Relaxed surfaces of BaO6 (C2/c)

Miller indices refer to the conventional cell with roughly a = 9.4 Å, b = 6.3 Å, c = 8.0 Å, beta = 92.7°. A slab's termination, or an adsorbate's site, needn't be the most stable one. Unless it was free, the lattice is the bulk crystal's, which may come from another functional.

A (110) slab (6 Ba and 36 O atoms, net moment 24 μB), relaxed in r2SCAN with the first 14 atoms held:
42
Lattice="5.6389 0 0 -0.1817 8.0008 0 0 0 30.3859" pbc="T T F"
O 4.567 5.24 12.948
O 3.908 4.186 13.175
O 3.625 0.177 13.78
Ba 1.688 5.914 13.78
O 3.701 1.217 14.493
O 0.798 0.236 14.645
O 1.42 3.561 15.077
O 0.296 4.227 15.308
O 0.919 7.552 15.741
O 3.654 6.57 15.893
Ba 0.029 1.874 16.606
O 3.731 7.611 16.606
O 3.447 3.602 17.211
O 2.788 2.548 17.438
O 2.937 5.75 7.235
O 1.756 5.531 7.602
O 1.173 0.345 8.678
Ba 5.073 5.917 9.114
O 1.219 1.308 9.435
O 3.936 0.161 9.705
O 4.439 3.451 9.836
O 3.374 4.185 10.158
O 4.217 7.66 10.845
O 1.329 6.571 10.989
Ba 3.143 1.91 11.614
O 1.362 7.689 11.642
O 0.904 3.706 12.078
O 0.274 2.634 12.323
O 1.443 5.154 18.063
O 0.812 4.082 18.308
O 0.355 0.099 18.744
Ba 4.213 5.878 18.772
O 0.387 1.217 19.397
O 3.138 0.128 19.541
O 3.981 3.603 20.228
O 2.916 4.337 20.55
O 3.42 7.627 20.681
O 0.498 6.479 20.951
Ba 2.283 1.87 21.272
O 0.544 7.443 21.708
O -0.04 2.257 22.783
O 4.418 2.037 23.151
